Relaxed structures: Fm-3m NaCl(100) on R-3m NaErS2(10-14)

10 cells of NaCl(100) on 5 of NaErS2(10-14), with [01-3] along [3-2-1-1]; the film is strained by +1.3% and −0.3% in the plane and +0.0% along its normal. The learned potential PET-MAD placed the film on the substrate, for up to three pairs of terminations. DFT then relaxed up to 6 Å on each side of the interface, with the rest of the substrate held and the rest of the film rigid, and the same atoms of each slab alone.

The interface (70 Cl, 35 Er, 105 Na and 70 S atoms), relaxed in r2SCAN+rVV10:
280
Lattice="3.914 7.9543 0 -15.6559 7.9543 0 0 0 50.4" pbc="T T F"
S -9.782 6.401 6.705
S -5.868 6.401 6.705
S -1.954 6.401 6.705
S 1.96 6.401 6.705
S -9.782 14.355 6.705
Na -7.825 4.329 6.832
Na -3.911 4.329 6.832
Na 0.003 4.329 6.832
Na -11.739 12.283 6.832
Na -7.825 12.283 6.832
S -1.956 2.152 6.912
S -13.698 10.106 6.912
S -9.784 10.106 6.912
S -5.87 10.106 6.912
S -1.956 10.106 6.912
Er 0.001 0.222 6.999
Er -11.741 8.177 6.999
Er -7.827 8.177 6.999
Er -3.913 8.177 6.999
Er 0.001 8.177 6.999
S 0 0.381 9.645
Er -1.957 2.307 9.645
Na -9.786 6.241 9.638
Na -5.872 6.241 9.638
Na -1.958 6.241 9.638
Na 1.956 6.241 9.638
S -11.742 8.335 9.645
S -7.828 8.335 9.645
S -3.914 8.335 9.645
S 0 8.335 9.645
Er -13.699 10.262 9.645
Er -9.785 10.262 9.645
Er -5.871 10.262 9.645
Er -1.957 10.262 9.645
Na -9.786 14.196 9.638
S -7.829 4.182 9.737
S -3.915 4.182 9.737
S -0.001 4.182 9.737
S -11.743 12.136 9.737
S -7.829 12.136 9.737
S -1.957 2.354 12.413
S -13.699 10.308 12.413
S -9.785 10.308 12.413
S -5.871 10.308 12.413
S -1.957 10.308 12.413
Na 0 0.251 12.492
Er -7.828 4.228 12.492
Er -3.914 4.228 12.492
Er 0 4.228 12.492
Na -11.742 8.205 12.492
Na -7.828 8.205 12.492
Na -3.914 8.205 12.492
Na 0 8.205 12.492
Er -11.742 12.182 12.492
Er -7.828 12.182 12.492
S -9.785 6.102 12.571
S -5.871 6.102 12.571
S -1.957 6.102 12.571
S 1.957 6.102 12.571
S -9.785 14.056 12.571
S -7.828 4.28 15.202
S -3.914 4.28 15.202
S 0 4.28 15.202
S -11.742 12.234 15.202
S -7.828 12.234 15.202
Na -1.957 2.177 15.281
Er -9.785 6.154 15.281
Er -5.871 6.154 15.281
Er -1.957 6.154 15.281
Er 1.957 6.154 15.281
Na -13.699 10.131 15.281
Na -9.785 10.131 15.281
Na -5.871 10.131 15.281
Na -1.957 10.131 15.281
Er -9.785 14.108 15.281
S 0 0.073 15.36
S -11.742 8.028 15.36
S -7.828 8.028 15.36
S -3.914 8.028 15.36
S 0 8.028 15.36
S -9.785 6.206 17.991
S -5.871 6.206 17.991
S -1.957 6.206 17.991
S 1.957 6.206 17.991
S -9.785 14.16 17.991
Er 0 0.125 18.071
S -1.957 1.999 18.15
Na -7.828 4.103 18.071
Na -3.914 4.103 18.071
Na 0 4.103 18.071
Er -11.742 8.08 18.071
Er -7.828 8.08 18.071
Er -3.914 8.08 18.071
Er 0 8.08 18.071
S -13.699 9.954 18.15
S -9.785 9.954 18.15
S -5.871 9.954 18.15
S -1.957 9.954 18.15
Na -11.742 12.057 18.071
Na -7.828 12.057 18.071
S 0.006 0.183 20.785
S -11.751 8.134 20.782
S -7.834 8.122 20.778
S -3.912 8.113 20.783
S 0.003 8.135 20.78
Er -1.94 2.054 20.896
S -3.925 3.93 20.93
Na -9.753 6.025 20.91
Na -5.918 6.018 20.921
Na -1.94 6.021 20.924
Na 1.935 6.05 20.893
Er -13.717 10.006 20.879
Er -9.785 9.96 20.864
Er -5.872 9.974 20.876
Er -1.959 9.982 20.886
S -11.728 11.898 20.866
S -7.839 11.881 20.874
Na -9.773 14.021 20.881
S 0.004 3.937 20.965
S -3.917 11.828 20.974
Er -11.724 12.044 23.437
Er -3.943 4.049 23.544
Er -7.84 12.017 23.46
S -1.939 2.153 23.579
Na -3.905 7.877 23.568
Na -0.01 7.932 23.613
S -1.914 10.047 23.631
S -13.656 10.137 23.584
S -9.807 10.11 23.562
S -5.96 10.062 23.571
Er 0.031 4.051 23.673
S -9.768 5.779 23.75
Na -7.825 7.911 23.749
Na -11.752 7.95 23.674
Er -3.948 11.899 23.662
Na -11.742 15.861 23.65
S -5.936 5.792 23.775
S 1.975 5.862 23.759
S -9.761 13.804 23.825
S -1.985 5.776 23.883
Cl -4.111 10.954 26.481
Cl 0.426 4.102 26.574
Na -9.304 14.171 26.828
Na -2.194 4.745 26.924
Na 0.944 6.989 26.903
Cl -7.28 8.318 26.866
Na -1.446 10.19 26.874
Na 0.086 1.385 27.037
Cl -2.648 1.825 27.033
Cl -4.859 4.946 27.005
Na -7.69 5.646 26.953
Cl -1.846 7.515 27.032
Na -4.591 7.689 26.996
Na -10.047 8.671 27.006
Cl -12.775 9.001 26.969
Na -6.845 11.079 27.041
Cl -9.64 11.422 26.978
Cl -12.018 14.562 27.023
Na -12.434 11.765 27.106
Cl -10.487 5.894 27.152
Na -2.645 1.852 29.744
Cl -2.191 4.656 29.741
Cl -7.673 5.469 29.732
Cl 0.906 6.978 29.725
Cl -4.581 7.877 29.716
Na -7.317 8.247 29.745
Na -12.784 8.977 29.746
Cl -1.475 10.227 29.748
Cl 0.125 1.487 29.764
Na 0.496 4.234 29.786
Na -4.931 5.028 29.754
Na -10.458 5.874 29.809
Na -1.822 7.45 29.763
Cl -10.029 8.666 29.778
Na -4.153 10.667 29.754
Cl -6.87 11.004 29.76
Na -9.645 11.439 29.75
Cl -12.439 11.79 29.775
Cl -9.29 14.188 29.774
Na -12.003 14.594 29.77
Na 0.127 1.473 32.541
Cl -2.613 1.871 32.541
Cl 0.518 4.257 32.541
Na -2.221 4.655 32.541
Cl -4.961 5.053 32.541
Na -7.701 5.45 32.541
Cl -10.441 5.848 32.541
Na 0.91 7.041 32.541
Cl -1.83 7.439 32.541
Na -4.57 7.837 32.541
Cl -7.31 8.234 32.541
Na -10.049 8.632 32.541
Cl -12.789 9.03 32.541
Na -1.439 10.223 32.541
Cl -4.178 10.621 32.541
Na -6.918 11.018 32.541
Cl -9.658 11.416 32.541
Na -12.398 11.814 32.541
Na -9.267 14.2 32.541
Cl -12.006 14.598 32.541
Cl 0.127 1.473 35.318
Na -2.613 1.871 35.318
Na 0.518 4.257 35.318
Cl -2.221 4.655 35.318
Na -4.961 5.053 35.318
Cl -7.701 5.45 35.318
Na -10.441 5.848 35.318
Cl 0.91 7.041 35.318
Na -1.83 7.439 35.318
Cl -4.57 7.837 35.318
Na -7.31 8.234 35.318
Cl -10.049 8.632 35.318
Na -12.789 9.03 35.318
Cl -1.439 10.223 35.318
Na -4.178 10.621 35.318
Cl -6.918 11.018 35.318
Na -9.658 11.416 35.318
Cl -12.398 11.814 35.318
Cl -9.267 14.2 35.318
Na -12.006 14.598 35.318
Na 0.127 1.473 38.094
Cl -2.613 1.871 38.094
Cl 0.518 4.257 38.094
Na -2.221 4.655 38.094
Cl -4.961 5.053 38.094
Na -7.701 5.45 38.094
Cl -10.441 5.848 38.094
Na 0.91 7.041 38.094
Cl -1.83 7.439 38.094
Na -4.57 7.837 38.094
Cl -7.31 8.234 38.094
Na -10.049 8.632 38.094
Cl -12.789 9.03 38.094
Na -1.439 10.223 38.094
Cl -4.178 10.621 38.094
Na -6.918 11.018 38.094
Cl -9.658 11.416 38.094
Na -12.398 11.814 38.094
Na -9.267 14.2 38.094
Cl -12.006 14.598 38.094
Cl 0.13 1.472 40.858
Na -2.6 1.877 40.889
Na 0.531 4.264 40.889
Cl -2.218 4.654 40.858
Na -4.949 5.059 40.889
Cl -7.697 5.449 40.858
Na -10.428 5.855 40.889
Cl 0.913 7.04 40.858
Na -1.817 7.445 40.889
Cl -4.566 7.836 40.858
Na -7.297 8.241 40.889
Cl -10.046 8.631 40.858
Na -12.777 9.036 40.889
Cl -1.435 10.222 40.858
Na -4.166 10.627 40.889
Cl -6.915 11.018 40.858
Na -9.645 11.423 40.889
Cl -12.394 11.813 40.858
Cl -9.263 14.199 40.858
Na -11.994 14.604 40.889
Na 0.132 1.474 43.593
Na -2.216 4.656 43.593
Na -7.696 5.452 43.593
Na 0.915 7.042 43.593
Na -4.565 7.838 43.593
Na -10.044 8.633 43.593
Na -1.433 10.224 43.593
Na -6.913 11.02 43.593
Na -12.393 11.815 43.593
Na -9.261 14.201 43.593
Cl -2.608 1.87 43.699
Cl 0.523 4.256 43.699
Cl -4.957 5.051 43.699
Cl -10.436 5.847 43.699
Cl -1.826 7.438 43.699
Cl -7.305 8.233 43.699
Cl -12.785 9.029 43.699
Cl -4.174 10.619 43.699
Cl -9.654 11.415 43.699
Cl -12.002 14.597 43.699

The strained slab of Fm-3m NaCl(100) alone (70 Cl and 70 Na atoms), relaxed in r2SCAN+rVV10:
140
Lattice="3.914 7.9543 0 -15.6559 7.9543 0 0 0 30.24" pbc="T T F"
Cl -2.625 1.863 6.741
Cl 0.509 4.25 6.74
Cl -4.97 5.049 6.742
Cl -10.449 5.843 6.745
Cl -7.317 8.229 6.741
Cl -12.796 9.025 6.742
Cl -4.184 10.614 6.744
Cl -9.665 11.411 6.743
Cl -12.014 14.591 6.741
Na 0.118 1.471 6.848
Na -2.232 4.647 6.847
Na -7.711 5.444 6.85
Na 0.901 7.033 6.846
Cl -1.837 7.429 6.755
Na -4.575 7.832 6.848
Na -10.055 8.627 6.848
Na -1.441 10.225 6.85
Na -12.405 11.809 6.847
Na -9.271 14.199 6.849
Na -6.926 11.016 6.851
Na -2.622 1.865 9.544
Na 0.511 4.251 9.543
Na -4.971 5.048 9.544
Na -10.449 5.843 9.545
Na -1.836 7.434 9.538
Na -7.317 8.229 9.54
Na -12.797 9.026 9.544
Na -4.187 10.614 9.543
Na -9.667 11.413 9.543
Na -12.015 14.594 9.539
Cl 0.116 1.469 9.577
Cl -2.232 4.647 9.578
Cl -7.713 5.444 9.578
Cl 0.903 7.032 9.577
Cl -4.581 7.829 9.579
Cl -10.059 8.626 9.578
Cl -1.448 10.219 9.578
Cl -6.928 11.011 9.578
Cl -12.407 11.806 9.578
Cl -9.278 14.195 9.579
Na 0.114 1.466 12.342
Cl -2.626 1.864 12.342
Cl 0.505 4.25 12.342
Na -2.235 4.648 12.342
Cl -4.975 5.046 12.342
Na -7.714 5.444 12.342
Cl -10.454 5.841 12.342
Na 0.896 7.034 12.342
Cl -1.843 7.432 12.342
Na -4.583 7.83 12.342
Cl -7.323 8.228 12.342
Na -10.063 8.625 12.342
Cl -12.802 9.023 12.342
Na -1.452 10.216 12.342
Cl -4.192 10.614 12.342
Na -6.931 11.012 12.342
Cl -9.671 11.409 12.342
Na -12.411 11.807 12.342
Na -9.28 14.193 12.342
Cl -12.02 14.591 12.342
Cl 0.114 1.466 15.119
Na -2.626 1.864 15.119
Na 0.505 4.25 15.119
Cl -2.235 4.648 15.119
Na -4.975 5.046 15.119
Cl -7.714 5.444 15.119
Na -10.454 5.841 15.119
Cl 0.896 7.034 15.119
Na -1.843 7.432 15.119
Cl -4.583 7.83 15.119
Na -7.323 8.228 15.119
Cl -10.063 8.625 15.119
Na -12.802 9.023 15.119
Cl -1.452 10.216 15.119
Na -4.192 10.614 15.119
Cl -6.931 11.012 15.119
Na -9.671 11.409 15.119
Cl -12.411 11.807 15.119
Cl -9.28 14.193 15.119
Na -12.02 14.591 15.119
Na 0.114 1.466 17.895
Cl -2.626 1.864 17.895
Cl 0.505 4.25 17.895
Na -2.235 4.648 17.895
Cl -4.975 5.046 17.895
Na -7.714 5.444 17.895
Cl -10.454 5.841 17.895
Na 0.896 7.034 17.895
Cl -1.843 7.432 17.895
Na -4.583 7.83 17.895
Cl -7.323 8.228 17.895
Na -10.063 8.625 17.895
Cl -12.802 9.023 17.895
Na -1.452 10.216 17.895
Cl -4.192 10.614 17.895
Na -6.931 11.012 17.895
Cl -9.671 11.409 17.895
Na -12.411 11.807 17.895
Na -9.28 14.193 17.895
Cl -12.02 14.591 17.895
Cl 0.117 1.466 20.66
Na -2.614 1.871 20.69
Na 0.518 4.257 20.69
Cl -2.231 4.647 20.66
Na -4.962 5.053 20.69
Cl -7.711 5.443 20.66
Na -10.441 5.848 20.69
Cl 0.9 7.034 20.66
Na -1.831 7.439 20.69
Cl -4.58 7.829 20.66
Na -7.31 8.234 20.69
Cl -10.059 8.625 20.66
Na -12.79 9.03 20.69
Cl -1.448 10.215 20.66
Na -4.179 10.621 20.69
Cl -6.928 11.011 20.66
Na -9.659 11.416 20.69
Cl -12.408 11.806 20.66
Cl -9.276 14.193 20.66
Na -12.007 14.598 20.69
Na 0.119 1.468 23.395
Na -2.229 4.649 23.395
Na -7.709 5.445 23.395
Na 0.902 7.036 23.395
Na -4.578 7.831 23.395
Na -10.057 8.627 23.395
Na -1.447 10.217 23.395
Na -6.926 11.013 23.395
Na -12.406 11.808 23.395
Na -9.275 14.195 23.395
Cl -2.622 1.863 23.5
Cl 0.51 4.249 23.5
Cl -4.97 5.045 23.5
Cl -10.45 5.84 23.5
Cl -1.839 7.431 23.5
Cl -7.318 8.226 23.5
Cl -12.798 9.022 23.5
Cl -4.187 10.613 23.5
Cl -9.667 11.408 23.5
Cl -12.015 14.59 23.5
